Relaxed structures from a DFT study of Si on Ti's site paired with one Ti vacancy in Ti5Si3 (P63/mcm)

They can include metastable forms and reference structures, such as a clean host or a free molecule. Learned potentials proposed many of the starting structures, and made any amorphous part.

A periodic cell (Si55Ti88), relaxed in r2SCAN:
143
Lattice="0 -12.8936 0 11.1662 -6.4468 0 0 0 15.3351" pbc="T T T"
Ti 11.131 -14.98 0.016
Ti 3.781 -10.751 0.012
Ti 11.128 -10.748 0.006
Si 5.96 -15.466 1.241
Ti 8.366 -14.59 1.199
Ti 5.506 -12.952 1.197
Si 2.264 -8.974 1.249
Si 9.723 -16.821 1.291
Si 2.9 -12.884 1.29
Si 10.228 -12.797 1.333
Ti 0.932 -11.278 1.291
Si 6.115 -10.446 1.307
Si 9.747 -8.949 1.291
Ti 4.666 -8.086 1.278
Ti 1.826 -6.452 1.286
Si 6.654 -6.474 1.281
Ti 9.325 -6.444 1.277
Ti 4.627 -4.879 1.276
Si 2.23 -3.931 1.287
Ti 0.941 -1.604 1.285
Si 7.738 -12.37 2.129
Ti 7.444 -4.297 2.547
Ti 3.719 -2.149 2.545
Ti 3.745 -10.721 2.551
Ti 0.011 -8.558 2.552
Ti 7.493 -8.626 2.586
Ti 11.144 -10.715 2.709
Ti 10.242 -17.73 3.838
Si 8.915 -15.419 3.815
Ti 6.555 -14.439 3.76
Ti 1.861 -12.89 3.844
Si 4.524 -12.884 3.814
Si 1.463 -10.356 3.839
Si 5.177 -8.948 3.848
Ti 2.795 -8.041 3.826
Ti 10.24 -8.032 3.803
Ti 5.58 -6.429 3.837
Si 8.251 -6.447 3.833
Ti 2.816 -4.833 3.819
Si 5.194 -3.894 3.831
Si 0.824 -6.422 3.882
Si 1.457 -2.534 3.872
Ti 9.357 -12.889 3.967
Ti 6.504 -11.236 3.979
Si 8.996 -10.343 4.105
Ti 7.455 -17.184 5.107
Ti 3.715 -15.028 5.104
Ti 3.728 -10.74 5.115
Ti 0.001 -8.574 5.118
Ti 7.437 -8.586 5.13
Si 9.705 -9.01 6.297
Si 2.243 -3.904 6.335
Si 9.713 -16.817 6.387
Si 5.992 -15.402 6.351
Ti 8.389 -14.502 6.398
Si 2.917 -12.889 6.391
Ti 5.583 -12.876 6.4
Si 10.378 -12.899 6.436
Ti 0.933 -11.282 6.396
Si 5.973 -10.346 6.447
Si 2.264 -8.965 6.381
Ti 4.641 -8.036 6.397
Ti 9.308 -6.456 6.392
Ti 1.881 -6.445 6.394
Si 6.636 -6.433 6.395
Ti 4.647 -4.818 6.385
Ti 0.92 -1.581 6.4
Ti 8.332 -11.319 6.499
Ti 11.161 -10.727 7.54
Ti 7.441 -17.178 7.663
Ti 3.704 -10.737 7.677
Ti 0.007 -8.612 7.68
Ti 7.462 -8.586 7.681
Ti 3.726 -2.152 7.66
Ti 10.239 -17.733 8.948
Ti 6.518 -14.494 8.928
Ti 1.852 -12.897 8.949
Si 4.521 -12.891 8.941
Si 5.179 -8.97 8.94
Ti 2.788 -8.05 8.946
Ti 10.229 -8.062 8.928
Si 0.801 -6.431 8.909
Ti 5.578 -6.441 8.943
Si 8.251 -6.441 8.945
Ti 2.79 -4.826 8.923
Si 1.444 -2.531 8.921
Si 8.904 -15.422 8.952
Ti 9.31 -12.897 8.96
Ti 6.517 -11.28 8.963
Si 1.457 -10.369 8.969
Si 8.916 -10.375 8.952
Si 5.181 -3.915 8.951
Ti 3.724 -10.745 10.231
Ti 0.001 -8.584 10.228
Ti 7.448 -8.599 10.219
Ti 0.004 -4.301 10.202
Ti 7.448 -4.302 10.218
Ti 3.706 -2.148 10.212
Si 9.707 -16.812 11.507
Si 5.976 -15.428 11.472
Ti 8.367 -14.503 11.496
Si 2.914 -12.896 11.511
Ti 5.581 -12.899 11.49
Si 10.363 -12.889 11.505
Ti 0.931 -11.279 11.522
Ti 8.374 -11.285 11.465
Si 5.986 -10.369 11.504
Si 2.264 -8.972 11.499
Si 9.706 -8.991 11.511
Ti 4.651 -8.057 11.501
Si 6.639 -6.451 11.489
Ti 9.311 -6.452 11.497
Ti 1.862 -6.448 11.486
Ti 4.647 -4.846 11.501
Si 2.259 -3.928 11.481
Ti 0.927 -1.617 11.487
Ti 3.718 -10.742 12.788
Ti 0.003 -8.594 12.787
Ti 7.441 -8.591 12.771
Ti 0.016 -4.3 12.768
Ti 7.434 -4.313 12.772
Ti 3.709 -2.171 12.77
Si 8.891 -15.43 14.019
Ti 6.486 -14.552 14.01
Si 4.52 -12.913 14.013
Ti 9.294 -12.897 14.025
Ti 6.52 -11.303 14.015
Si 8.911 -10.372 13.979
Si 5.191 -8.973 14.045
Si 0.807 -6.435 14.037
Ti 10.241 -17.731 14.06
Ti 1.85 -12.891 14.061
Si 1.464 -10.352 14.101
Ti 10.23 -8.076 14.082
Ti 2.8 -8.047 14.057
Ti 5.589 -6.456 14.053
Si 8.259 -6.46 14.062
Ti 2.785 -4.836 14.051
Si 5.169 -3.942 14.072
Si 1.443 -2.531 14.063
Ti 7.478 -8.637 15.333
Ti 7.45 -4.317 15.325
Ti 3.702 -2.156 15.327

A periodic cell (Si55Ti88), relaxed in r2SCAN:
143
Lattice="0 -12.8936 0 11.1662 -6.4468 0 0 0 15.3351" pbc="T T T"
Ti 11.163 -10.731 0.019
Ti 7.46 -8.593 0.019
Ti 8.429 -14.584 1.179
Ti 5.489 -12.887 1.179
Ti 8.446 -11.16 1.209
Si 9.725 -16.832 1.28
Si 5.978 -15.436 1.279
Si 2.894 -12.889 1.28
Si 10.389 -12.872 1.315
Ti 0.928 -11.289 1.28
Si 5.992 -10.334 1.314
Si 2.265 -8.973 1.262
Si 9.732 -8.934 1.335
Ti 4.643 -8.041 1.269
Si 6.642 -6.459 1.297
Ti 1.882 -6.448 1.269
Ti 9.305 -6.439 1.278
Ti 4.644 -4.853 1.271
Si 2.253 -3.925 1.297
Ti 0.94 -1.609 1.278
Ti 7.455 -17.19 2.556
Ti 3.72 -15.034 2.556
Si 7.459 -12.869 2.575
Ti 3.717 -10.74 2.554
Ti 0.009 -8.599 2.554
Ti 7.461 -8.587 2.7
Ti 0.002 -4.28 2.701
Ti 10.24 -17.738 3.845
Si 8.917 -15.421 3.844
Ti 1.853 -12.896 3.845
Si 4.52 -12.882 3.844
Si 1.458 -10.37 3.847
Si 5.166 -8.94 3.835
Ti 2.793 -8.058 3.838
Ti 10.287 -7.972 3.816
Si 0.842 -6.445 3.835
Ti 5.567 -6.431 3.824
Ti 2.815 -4.842 3.824
Si 5.174 -3.934 3.824
Ti 6.475 -14.575 3.949
Si 8.238 -6.441 3.876
Si 1.471 -2.534 3.876
Ti 9.427 -12.864 3.963
Ti 6.48 -11.162 3.962
Si 8.944 -10.298 3.969
Ti 3.73 -10.731 5.121
Ti 0.009 -8.583 5.121
Ti 7.438 -4.3 5.122
Ti 3.726 -2.156 5.122
Si 9.694 -8.999 6.25
Si 6.649 -6.464 6.346
Si 2.247 -3.922 6.346
Si 9.708 -16.82 6.38
Si 5.982 -15.428 6.433
Ti 8.377 -14.514 6.424
Si 2.914 -12.898 6.38
Ti 5.577 -12.897 6.423
Si 10.372 -12.913 6.443
Ti 0.925 -11.294 6.394
Si 5.965 -10.368 6.443
Si 2.265 -8.973 6.39
Ti 4.635 -8.047 6.389
Ti 1.881 -6.458 6.388
Ti 9.317 -6.451 6.395
Ti 4.645 -4.851 6.391
Ti 0.923 -1.604 6.395
Ti 8.345 -11.336 6.45
Ti 11.147 -10.722 7.525
Ti 7.475 -8.602 7.525
Ti 3.705 -10.755 7.682
Ti 0.001 -8.617 7.682
Ti 7.445 -4.314 7.675
Ti 3.711 -2.157 7.675
Ti 10.24 -17.75 8.942
Ti 6.517 -14.503 8.949
Ti 1.843 -12.902 8.942
Si 8.897 -10.38 8.926
Si 5.2 -8.974 8.905
Ti 10.224 -8.082 8.907
Ti 2.798 -8.049 8.936
Ti 5.587 -6.45 8.93
Si 8.25 -6.471 8.926
Si 0.797 -6.432 8.905
Ti 2.789 -4.835 8.929
Si 5.18 -3.925 8.949
Si 1.44 -2.539 8.926
Si 8.903 -15.434 8.964
Si 4.517 -12.902 8.964
Ti 9.302 -12.904 8.956
Ti 6.509 -11.291 8.956
Si 1.457 -10.372 8.961
Ti 3.731 -10.738 10.224
Ti 11.16 -10.749 10.198
Ti 0.003 -8.586 10.224
Ti 7.446 -8.604 10.197
Ti 7.444 -4.319 10.218
Ti 3.707 -2.161 10.218
Si 9.709 -16.814 11.495
Si 5.98 -15.433 11.485
Ti 8.37 -14.506 11.5
Si 2.919 -12.894 11.495
Ti 5.587 -12.899 11.5
Si 10.361 -12.888 11.499
Ti 0.934 -11.279 11.507
Ti 8.378 -11.28 11.489
Si 5.993 -10.366 11.499
Si 2.268 -8.968 11.49
Si 9.706 -8.979 11.487
Ti 4.658 -8.063 11.489
Si 6.64 -6.461 11.492
Ti 9.307 -6.452 11.49
Ti 1.857 -6.446 11.489
Ti 4.645 -4.852 11.502
Si 2.253 -3.928 11.492
Ti 0.928 -1.614 11.49
Ti 3.724 -10.735 12.772
Ti 0.009 -8.591 12.773
Ti 7.448 -8.595 12.771
Ti 0.001 -4.295 12.772
Ti 7.44 -4.311 12.769
Ti 3.715 -2.16 12.769
Ti 10.245 -17.739 14.048
Si 8.906 -15.427 14.018
Ti 6.511 -14.513 14.029
Ti 1.849 -12.892 14.048
Si 4.521 -12.896 14.018
Ti 9.308 -12.892 14.047
Ti 6.516 -11.28 14.047
Si 8.908 -10.361 14.023
Ti 2.797 -8.052 14.047
Si 1.462 -10.364 14.061
Si 5.194 -8.97 14.063
Ti 10.239 -8.056 14.064
Si 8.256 -6.454 14.052
Si 0.803 -6.435 14.063
Ti 5.595 -6.45 14.062
Ti 2.785 -4.828 14.062
Si 5.179 -3.925 14.063
Si 1.451 -2.525 14.052
Ti 11.165 -15.033 15.33
Ti 3.733 -10.742 15.33
Ti 7.45 -4.308 15.329
Ti 3.712 -2.15 15.329

A periodic cell (Si55Ti88), relaxed in r2SCAN:
143
Lattice="0 -12.8936 0 11.1662 -6.4468 0 0 0 15.3351" pbc="T T T"
Ti -0.001 -4.29 0.012
Ti 7.47 -8.591 0.128
Ti 8.435 -14.589 1.171
Ti 5.485 -12.877 1.17
Ti 8.431 -11.181 1.183
Si 9.721 -16.836 1.29
Si 5.978 -15.43 1.282
Si 2.889 -12.89 1.289
Si 10.384 -12.873 1.317
Ti 0.924 -11.287 1.273
Si 5.98 -10.319 1.305
Si 2.266 -8.976 1.268
Si 9.735 -8.952 1.343
Ti 4.627 -8.022 1.252
Ti 1.882 -6.454 1.268
Si 6.656 -6.458 1.321
Ti 9.329 -6.441 1.262
Ti 4.651 -4.852 1.266
Si 2.257 -3.933 1.29
Ti 0.939 -1.619 1.289
Si 7.46 -12.891 2.561
Ti 3.736 -10.734 2.552
Ti 0.01 -8.6 2.555
Ti 7.448 -4.302 2.554
Ti 3.714 -2.147 2.554
Ti 0.001 -4.285 2.692
Ti 10.239 -17.752 3.842
Si 8.919 -15.433 3.837
Ti 1.848 -12.902 3.848
Si 4.512 -12.888 3.833
Si 1.459 -10.375 3.838
Si 5.182 -8.947 3.776
Ti 2.796 -8.062 3.834
Ti 10.261 -8.008 3.836
Si 8.231 -6.457 3.784
Si 0.841 -6.443 3.842
Ti 5.559 -6.433 3.844
Ti 2.818 -4.848 3.82
Si 5.173 -3.936 3.818
Ti 6.472 -14.585 3.946
Si 8.954 -10.329 3.913
Si 1.46 -2.544 3.889
Ti 9.423 -12.88 3.958
Ti 6.475 -11.199 3.955
Ti 7.43 -8.585 4.988
Ti 3.731 -10.732 5.119
Ti 0.009 -8.583 5.121
Ti 7.442 -4.306 5.119
Ti 3.722 -2.156 5.118
Si 9.687 -8.989 6.29
Si 2.234 -3.913 6.334
Si 9.712 -16.823 6.378
Si 5.982 -15.426 6.432
Ti 8.379 -14.514 6.419
Si 2.919 -12.895 6.38
Ti 5.589 -12.887 6.423
Si 10.374 -12.905 6.438
Ti 0.932 -11.289 6.394
Ti 8.356 -11.303 6.432
Si 5.993 -10.351 6.426
Si 2.264 -8.97 6.394
Ti 4.643 -8.054 6.383
Ti 1.885 -6.452 6.392
Si 6.625 -6.459 6.378
Ti 9.29 -6.456 6.379
Ti 4.632 -4.845 6.392
Ti 0.912 -1.584 6.401
Ti 11.147 -10.718 7.525
Ti 3.718 -10.746 7.673
Ti 0.001 -8.616 7.679
Ti 7.462 -8.586 7.658
Ti 7.449 -4.312 7.672
Ti 3.708 -2.156 7.672
Ti 10.244 -17.742 8.943
Ti 6.515 -14.505 8.949
Ti 1.852 -12.898 8.944
Ti 6.517 -11.285 8.945
Si 8.91 -10.374 8.939
Si 5.188 -8.972 8.937
Ti 10.225 -8.065 8.922
Ti 2.791 -8.045 8.941
Si 0.794 -6.428 8.904
Ti 5.583 -6.449 8.936
Ti 2.784 -4.827 8.929
Si 5.178 -3.923 8.944
Si 1.437 -2.533 8.926
Si 8.902 -15.431 8.962
Si 4.522 -12.897 8.954
Ti 9.301 -12.901 8.952
Si 1.463 -10.369 8.956
Si 8.251 -6.453 8.951
Ti 3.728 -10.741 10.224
Ti 11.163 -10.746 10.203
Ti 0.004 -8.585 10.221
Ti 7.45 -8.599 10.219
Ti 7.441 -4.307 10.223
Ti 3.708 -2.156 10.218
Si 9.708 -16.812 11.496
Si 5.979 -15.428 11.49
Ti 8.37 -14.503 11.499
Si 2.919 -12.892 11.503
Ti 5.587 -12.896 11.494
Si 10.362 -12.886 11.496
Ti 0.933 -11.278 11.503
Ti 8.377 -11.279 11.499
Si 5.992 -10.363 11.495
Si 2.268 -8.967 11.492
Si 9.707 -8.977 11.499
Ti 4.657 -8.059 11.509
Si 6.64 -6.456 11.495
Ti 1.858 -6.445 11.488
Ti 9.306 -6.449 11.507
Ti 4.645 -4.847 11.5
Si 2.254 -3.926 11.493
Ti 0.929 -1.613 11.491
Ti 3.727 -10.729 12.773
Ti 0.008 -8.59 12.77
Ti 7.443 -8.589 12.786
Ti 0.001 -4.296 12.775
Ti 7.441 -4.311 12.774
Ti 3.714 -2.16 12.771
Ti 10.242 -17.741 14.049
Si 8.906 -15.423 14.014
Ti 6.511 -14.508 14.03
Si 4.518 -12.896 14.008
Ti 9.306 -12.886 14.043
Ti 6.511 -11.277 14.041
Si 8.901 -10.355 14.03
Ti 2.801 -8.053 14.05
Ti 1.843 -12.892 14.05
Si 1.457 -10.364 14.055
Si 5.201 -8.965 14.089
Ti 10.241 -8.057 14.066
Si 8.257 -6.461 14.068
Si 0.806 -6.439 14.06
Ti 5.597 -6.444 14.062
Ti 2.789 -4.833 14.06
Si 5.178 -3.922 14.059
Si 1.453 -2.527 14.052
Ti 11.163 -15.035 15.331
Ti 3.722 -10.75 15.324
Ti 7.447 -4.302 15.326
Ti 3.713 -2.149 15.33

A periodic cell (Si55Ti88), relaxed in r2SCAN:
143
Lattice="0 -12.8936 0 11.1662 -6.4468 0 0 0 15.3351" pbc="T T T"
Ti 11.156 -15.002 0.005
Ti 3.723 -10.752 -0.001
Si 11.121 -10.661 0.008
Ti 3.686 -2.17 0.003
Ti 7.487 -8.577 0.054
Si 9.7 -16.821 1.273
Si 5.982 -15.426 1.277
Ti 8.364 -14.479 1.268
Si 2.914 -12.904 1.281
Ti 5.61 -12.889 1.287
Si 10.354 -12.875 1.293
Ti 0.925 -11.291 1.277
Ti 8.517 -11.035 1.277
Si 6.004 -10.364 1.262
Si 2.257 -8.983 1.277
Ti 4.637 -8.059 1.281
Ti 1.868 -6.46 1.274
Ti 9.313 -6.483 1.276
Si 6.634 -6.439 1.265
Ti 4.641 -4.854 1.277
Si 2.272 -3.92 1.29
Ti 0.894 -1.623 1.279
Ti 3.761 -10.733 2.55
Ti 11.16 -10.697 2.5
Si 7.539 -8.592 2.547
Ti 11.159 -15.045 2.556
Ti 7.444 -4.339 2.552
Ti 3.721 -2.149 2.559
Ti 10.245 -17.744 3.823
Si 8.896 -15.425 3.822
Ti 6.508 -14.511 3.844
Ti 1.853 -12.896 3.837
Si 4.532 -12.893 3.823
Ti 9.303 -12.897 3.81
Ti 6.532 -11.3 3.82
Si 1.465 -10.365 3.817
Si 8.951 -10.375 3.85
Si 5.177 -8.992 3.834
Ti 2.802 -8.044 3.823
Si 0.8 -6.433 3.809
Ti 5.592 -6.45 3.821
Si 8.256 -6.433 3.848
Ti 2.784 -4.824 3.82
Si 5.181 -3.929 3.826
Si 1.441 -2.519 3.806
Ti 10.24 -8.075 3.856
Ti 7.447 -8.602 5.039
Ti 7.44 -17.182 5.114
Ti 3.715 -10.754 5.112
Ti 0 -8.591 5.103
Ti 0.026 -4.303 5.112
Ti 3.716 -2.152 5.108
Si 9.711 -16.815 6.387
Si 5.98 -15.421 6.395
Ti 8.369 -14.505 6.384
Si 2.914 -12.897 6.393
Ti 5.585 -12.893 6.383
Si 10.361 -12.895 6.387
Ti 0.932 -11.282 6.38
Ti 8.382 -11.274 6.354
Si 5.992 -10.366 6.372
Si 2.264 -8.971 6.388
Si 9.703 -8.98 6.384
Ti 4.661 -8.067 6.36
Si 6.646 -6.46 6.375
Ti 9.303 -6.454 6.359
Ti 1.861 -6.446 6.381
Ti 4.655 -4.849 6.386
Si 2.268 -3.924 6.393
Ti 0.926 -1.617 6.378
Ti 3.727 -10.745 7.665
Ti 0 -8.593 7.664
Ti 7.445 -8.602 7.652
Ti 0 -4.298 7.667
Ti 7.441 -4.305 7.663
Ti 3.717 -2.152 7.671
Ti 10.237 -17.732 8.944
Si 8.902 -15.423 8.942
Ti 6.511 -14.51 8.945
Ti 1.857 -12.894 8.946
Si 4.524 -12.896 8.948
Ti 6.513 -11.284 8.939
Si 1.459 -10.365 8.945
Si 8.901 -10.369 8.945
Si 5.184 -8.974 8.938
Ti 2.793 -8.055 8.945
Ti 10.234 -8.061 8.945
Ti 5.584 -6.451 8.937
Si 8.248 -6.454 8.933
Si 5.178 -3.925 8.945
Ti 9.303 -12.895 8.951
Si 0.802 -6.444 8.952
Ti 2.787 -4.836 8.953
Si 1.453 -2.53 8.957
Ti 11.163 -15.038 10.225
Ti 3.724 -10.743 10.226
Ti 11.16 -10.747 10.238
Ti 7.444 -8.596 10.223
Ti 7.443 -4.304 10.219
Ti 3.716 -2.155 10.226
Si 9.706 -16.818 11.497
Si 5.987 -15.425 11.495
Ti 8.373 -14.503 11.507
Si 2.914 -12.891 11.502
Ti 5.586 -12.897 11.506
Si 10.359 -12.887 11.517
Ti 0.929 -11.281 11.509
Ti 8.377 -11.272 11.536
Si 5.984 -10.368 11.503
Si 2.265 -8.971 11.501
Si 9.704 -8.981 11.506
Ti 4.653 -8.057 11.508
Ti 9.302 -6.454 11.512
Ti 1.849 -6.444 11.529
Si 6.633 -6.444 11.496
Ti 4.639 -4.84 11.503
Si 2.248 -3.92 11.515
Ti 0.924 -1.617 11.53
Ti 11.161 -15.052 12.778
Ti 3.731 -15.041 12.776
Ti 3.725 -10.741 12.787
Ti 7.426 -8.575 12.777
Ti 7.444 -4.304 12.781
Ti 11.158 -10.745 12.85
Ti 6.51 -14.512 14.046
Si 8.871 -10.329 14.04
Ti 10.219 -8.062 14.034
Si 1.466 -2.513 14.042
Ti 10.237 -17.736 14.053
Si 8.899 -15.415 14.067
Ti 1.843 -12.893 14.067
Si 4.526 -12.901 14.067
Ti 9.28 -12.886 14.07
Ti 6.511 -11.285 14.08
Si 1.457 -10.36 14.072
Si 5.195 -8.97 14.081
Ti 2.798 -8.042 14.067
Si 0.789 -6.46 14.055
Si 8.263 -6.458 14.084
Ti 5.596 -6.448 14.07
Ti 2.784 -4.829 14.069
Si 5.172 -3.925 14.064
Ti 7.444 -4.298 15.331

A periodic cell (Si55Ti88), relaxed in r2SCAN:
143
Lattice="0 -12.8936 0 11.1662 -6.4468 0 0 0 15.3351" pbc="T T T"
Ti 11.146 -15.029 0.006
Ti 3.736 -10.755 0.009
Ti 7.525 -8.658 0.005
Ti 7.439 -4.295 0.007
Ti 3.737 -2.157 0.005
Ti 11.087 -10.717 0.144
Si 9.701 -16.796 1.284
Si 5.983 -15.43 1.296
Ti 8.359 -14.464 1.288
Si 2.938 -12.899 1.289
Ti 5.63 -12.892 1.275
Si 10.394 -12.873 1.311
Si 8.247 -11.427 1.324
Ti 0.929 -11.293 1.281
Si 5.971 -10.336 1.269
Si 2.252 -8.982 1.287
Ti 4.641 -8.054 1.286
Si 6.653 -6.472 1.273
Ti 1.854 -6.449 1.284
Ti 9.31 -6.424 1.287
Ti 4.643 -4.854 1.276
Si 2.238 -3.92 1.292
Ti 0.947 -1.599 1.291
Si 9.756 -8.914 1.372
Ti 11.146 -15.015 2.559
Ti 3.743 -10.75 2.558
Ti 7.481 -8.634 2.569
Ti 7.444 -4.302 2.558
Ti 3.714 -2.164 2.56
Ti 10.232 -17.725 3.838
Si 8.894 -15.413 3.836
Ti 1.874 -12.899 3.838
Si 4.55 -12.899 3.823
Ti 9.269 -12.881 3.843
Ti 6.565 -11.29 3.81
Si 1.459 -10.366 3.822
Si 5.184 -8.982 3.84
Ti 2.788 -8.056 3.83
Ti 10.249 -8.042 3.829
Ti 5.58 -6.457 3.837
Si 8.25 -6.453 3.83
Si 0.792 -6.438 3.802
Ti 2.803 -4.851 3.84
Si 5.176 -3.937 3.827
Si 1.467 -2.541 3.817
Ti 6.5 -14.545 3.865
Si 8.959 -10.319 3.89
Ti 0.02 -4.313 4.982
Ti 3.73 -15.041 5.116
Ti 3.723 -10.754 5.11
Ti 0 -8.592 5.11
Ti 7.429 -8.595 5.115
Ti 7.443 -4.303 5.114
Si 9.713 -9.002 6.334
Si 9.71 -16.817 6.393
Si 5.987 -15.426 6.409
Ti 8.377 -14.504 6.394
Si 2.917 -12.897 6.401
Ti 5.586 -12.9 6.391
Si 10.362 -12.881 6.369
Ti 0.93 -11.287 6.385
Ti 8.371 -11.284 6.409
Si 5.984 -10.374 6.383
Si 2.265 -8.978 6.395
Ti 4.653 -8.059 6.393
Ti 1.858 -6.452 6.385
Si 6.641 -6.45 6.399
Ti 9.314 -6.458 6.398
Ti 4.649 -4.842 6.39
Si 2.255 -3.93 6.372
Ti 0.934 -1.62 6.396
Ti 3.725 -10.747 7.67
Ti 0 -8.589 7.667
Ti 7.455 -8.606 7.668
Ti 0.002 -4.298 7.655
Ti 7.449 -4.305 7.674
Ti 3.713 -2.159 7.67
Si 4.524 -12.899 8.948
Ti 9.314 -12.899 8.939
Ti 6.514 -11.289 8.946
Si 1.458 -10.368 8.947
Si 8.907 -10.382 8.939
Ti 10.233 -8.073 8.947
Ti 5.587 -6.451 8.948
Si 0.808 -6.442 8.95
Ti 2.792 -4.836 8.938
Si 5.182 -3.925 8.946
Ti 10.237 -17.732 8.95
Si 8.906 -15.423 8.952
Ti 6.515 -14.507 8.953
Ti 1.856 -12.898 8.954
Si 5.186 -8.977 8.951
Ti 2.794 -8.061 8.954
Si 8.254 -6.456 8.953
Si 1.451 -2.534 8.955
Ti 3.721 -10.747 10.232
Ti 11.161 -10.746 10.23
Ti 0.004 -8.593 10.232
Ti 7.459 -8.61 10.227
Ti 7.446 -4.303 10.229
Ti 3.719 -2.155 10.229
Si 9.71 -16.817 11.508
Si 5.982 -15.428 11.502
Ti 8.372 -14.507 11.51
Si 2.914 -12.899 11.51
Ti 5.579 -12.901 11.509
Si 10.362 -12.892 11.512
Ti 0.932 -11.283 11.513
Ti 8.373 -11.293 11.466
Si 5.988 -10.375 11.511
Si 2.264 -8.975 11.518
Ti 4.656 -8.063 11.512
Si 6.642 -6.453 11.495
Ti 9.311 -6.457 11.51
Ti 1.86 -6.449 11.518
Ti 4.652 -4.846 11.501
Si 2.264 -3.928 11.494
Ti 0.928 -1.622 11.52
Si 9.704 -9.002 11.569
Ti 11.16 -15.035 12.795
Ti 3.727 -10.751 12.792
Ti 7.424 -8.585 12.79
Ti 0.04 -4.314 12.805
Ti 7.446 -4.307 12.788
Ti 3.712 -2.159 12.79
Si 8.941 -10.34 13.901
Ti 6.491 -14.547 14.045
Ti 10.234 -17.723 14.065
Si 8.89 -15.413 14.067
Ti 1.867 -12.899 14.066
Si 4.541 -12.901 14.063
Ti 9.287 -12.879 14.078
Ti 6.557 -11.304 14.074
Si 1.461 -10.363 14.071
Si 5.192 -8.986 14.079
Ti 2.793 -8.053 14.078
Ti 10.238 -8.063 14.122
Ti 5.585 -6.462 14.059
Si 8.25 -6.453 14.083
Si 0.796 -6.431 14.091
Ti 2.787 -4.84 14.065
Si 5.174 -3.944 14.056
Si 1.45 -2.543 14.11

A periodic cell (Si55Ti88), relaxed in r2SCAN:
143
Lattice="0 -12.8936 0 11.1662 -6.4468 0 0 0 15.3351" pbc="T T T"
Ti 7.446 -17.178 0.002
Ti 3.719 -2.151 0.003
Ti 7.441 -8.598 0.094
Ti 8.361 -14.486 1.241
Si 10.371 -12.894 1.174
Si 9.738 -9.002 1.243
Si 9.708 -16.808 1.282
Si 5.981 -15.421 1.297
Si 2.914 -12.89 1.294
Ti 5.582 -12.893 1.284
Ti 0.925 -11.281 1.261
Ti 8.363 -11.312 1.261
Si 5.957 -10.38 1.266
Si 2.264 -8.969 1.296
Ti 4.645 -8.055 1.275
Ti 1.865 -6.448 1.288
Si 6.649 -6.428 1.284
Ti 9.316 -6.445 1.294
Ti 4.654 -4.841 1.284
Si 2.266 -3.926 1.287
Ti 0.927 -1.607 1.279
Ti 11.158 -14.99 2.54
Ti 11.149 -10.783 2.534
Ti 3.744 -10.724 2.557
Si 7.538 -8.669 2.567
Ti 7.463 -4.311 2.563
Ti 3.711 -2.15 2.558
Ti 10.226 -17.722 3.832
Si 8.924 -15.34 3.819
Ti 6.501 -14.471 3.842
Ti 1.818 -12.893 3.842
Si 4.489 -12.891 3.825
Ti 6.489 -11.317 3.829
Si 8.942 -10.581 3.824
Si 1.446 -10.344 3.82
Si 5.188 -8.992 3.844
Ti 10.203 -8.109 3.825
Ti 2.823 -8.048 3.83
Si 0.867 -6.442 3.836
Ti 5.58 -6.432 3.834
Ti 2.819 -4.834 3.84
Si 5.199 -3.901 3.828
Si 1.438 -2.543 3.827
Si 8.241 -6.425 3.862
Ti 7.476 -8.637 5.025
Ti 7.465 -17.147 5.112
Ti 11.159 -14.997 5.127
Ti 3.704 -10.748 5.114
Ti 0.001 -4.334 5.132
Ti 3.712 -2.147 5.11
Si 9.714 -16.807 6.404
Si 5.978 -15.414 6.389
Ti 8.359 -14.484 6.42
Si 2.908 -12.893 6.387
Ti 5.573 -12.888 6.386
Ti 0.931 -11.276 6.393
Ti 8.358 -11.302 6.395
Si 5.984 -10.361 6.366
Si 2.266 -8.96 6.387
Si 9.7 -8.98 6.397
Ti 4.664 -8.059 6.366
Si 6.659 -6.456 6.351
Ti 1.857 -6.442 6.374
Ti 9.311 -6.449 6.364
Ti 4.66 -4.842 6.385
Si 2.267 -3.925 6.388
Ti 0.921 -1.609 6.391
Si 10.368 -12.891 6.486
Ti 7.44 -8.596 7.646
Ti 3.724 -10.739 7.664
Ti 0.01 -8.612 7.678
Ti 0.006 -4.276 7.681
Ti 7.442 -4.301 7.662
Ti 3.716 -2.15 7.668
Ti 10.243 -17.738 8.949
Si 8.903 -15.425 8.947
Ti 6.513 -14.507 8.947
Ti 1.866 -12.891 8.944
Si 4.53 -12.892 8.945
Ti 6.514 -11.278 8.941
Si 8.899 -10.361 8.938
Si 5.185 -8.968 8.935
Ti 10.236 -8.055 8.947
Si 8.25 -6.452 8.934
Si 0.788 -6.444 8.925
Ti 5.589 -6.448 8.932
Si 5.18 -3.922 8.943
Ti 9.297 -12.893 8.988
Si 1.466 -10.368 8.956
Ti 2.793 -8.048 8.95
Ti 2.788 -4.837 8.95
Si 1.461 -2.52 8.959
Ti 3.727 -15.042 10.225
Ti 3.733 -10.74 10.224
Ti 11.162 -10.742 10.229
Ti 0.002 -8.595 10.227
Ti 7.445 -8.593 10.222
Ti 7.446 -4.308 10.222
Si 9.71 -16.82 11.501
Si 5.99 -15.426 11.503
Ti 8.378 -14.511 11.5
Si 2.926 -12.891 11.501
Ti 5.594 -12.894 11.502
Si 10.361 -12.894 11.499
Ti 0.935 -11.285 11.5
Ti 8.377 -11.277 11.505
Si 5.994 -10.363 11.511
Si 2.267 -8.972 11.501
Si 9.704 -8.967 11.51
Ti 4.657 -8.06 11.506
Si 6.638 -6.453 11.51
Ti 1.864 -6.445 11.501
Ti 9.3 -6.449 11.508
Ti 4.651 -4.839 11.501
Si 2.263 -3.918 11.503
Ti 0.931 -1.603 11.502
Ti 3.727 -15.042 12.781
Ti 3.73 -10.741 12.779
Ti 11.162 -10.745 12.775
Ti 0.001 -8.595 12.772
Ti 7.447 -8.593 12.801
Ti 7.448 -4.307 12.783
Ti 9.296 -12.888 14.011
Si 1.458 -10.373 14.037
Si 1.464 -2.521 14.043
Ti 10.236 -17.741 14.06
Si 8.904 -15.42 14.05
Ti 6.514 -14.506 14.06
Ti 1.864 -12.893 14.061
Si 4.53 -12.895 14.057
Ti 6.513 -11.277 14.078
Si 8.9 -10.356 14.075
Si 5.192 -8.974 14.074
Ti 2.796 -8.055 14.058
Ti 10.237 -8.056 14.074
Si 0.792 -6.452 14.074
Si 8.244 -6.456 14.081
Ti 5.59 -6.449 14.085
Ti 2.79 -4.842 14.054
Si 5.179 -3.922 14.056
Ti 3.701 -10.745 15.33
Ti 0.009 -8.619 15.324
Ti 0.023 -4.292 15.313
